Crystal record: TiNbCuAl3 (R3m)

This crystal was built from Nb2CuAl3 (R-3m; itself a constructed crystal) by replacing 50% of the Nb by Ti in an ordered pattern.

Method
Structure relaxed by r2SCAN in our DFT code. Relaxed separately: the hybrid HSE06 (our DFT code), PBEsol (our DFT code) and the machine-learned potential PET-OMAD-S.

Computing times, on virtual CPUs of a shared AMD EPYC server
Method | k-points | One run
r2SCAN (our DFT code) | 10×10×10 | 86 s on 1 CPU
PBEsol (our DFT code) | 10×10×10 | 54 s on 1 CPU
LAK (VASP) | 10×10×10 | not given
MN15-L (VASP) | 10×10×10 | not given
HSE06 (our DFT code) | 10×10×10 | 89 s on 8 CPUs
PET-OMAD-S | n/a | under 1 s on 1 CPU
One run is the wall time to compute the 6-atom cell from scratch, at fixed geometry with those k-points, plus any analysis of its bands, orbitals and charges, which differs between methods.

HSE06 tends to make a metal's bands too wide and its moments too large, so a GGA is often nearer to measurement. The density of states is a broadened average over interpolated bands, and can be 20% or more from the value at the Fermi level itself.

Structure
The crystal is trigonal, R3m (No. 160, hexagonal axes), with a = 5.124 Å, c = 11.909 Å. Its sites are Al 9b (0.3341, 0.1670, 0.1666); Cu 3a (0, 0, 0.0001); Ti 3a (0, 0, 0.3778); Nb 3a (0, 0, 0.6223).

Properties
Property | r2SCAN | HSE06 | PBEsol | PET-OMAD-S
Formation energy (eV/atom) | −0.458 | −0.439 | −0.395 | −0.410
Volume per atom (Å³) | 15.04 | 15.05 | 14.86 | 14.85
Bulk modulus (GPa) | n/a | n/a | 145 | 129
Density of states at E_F (states/eV per atom) | 0.55 | 0.38 | 0.63 | n/a
Shear modulus (GPa) | n/a | n/a | 109 | 93
Debye temperature from elasticity (K) | n/a | n/a | 605 | 559
Highest phonon at Γ (cm⁻¹) | 546 | n/a | 544 | 525

It has no band gap in r2SCAN, and the states at the Fermi level are mainly Nb d and Ti d. It has none in HSE06 either.

Stability
At 0 K, r2SCAN finds no imaginary vibration at the zone centre.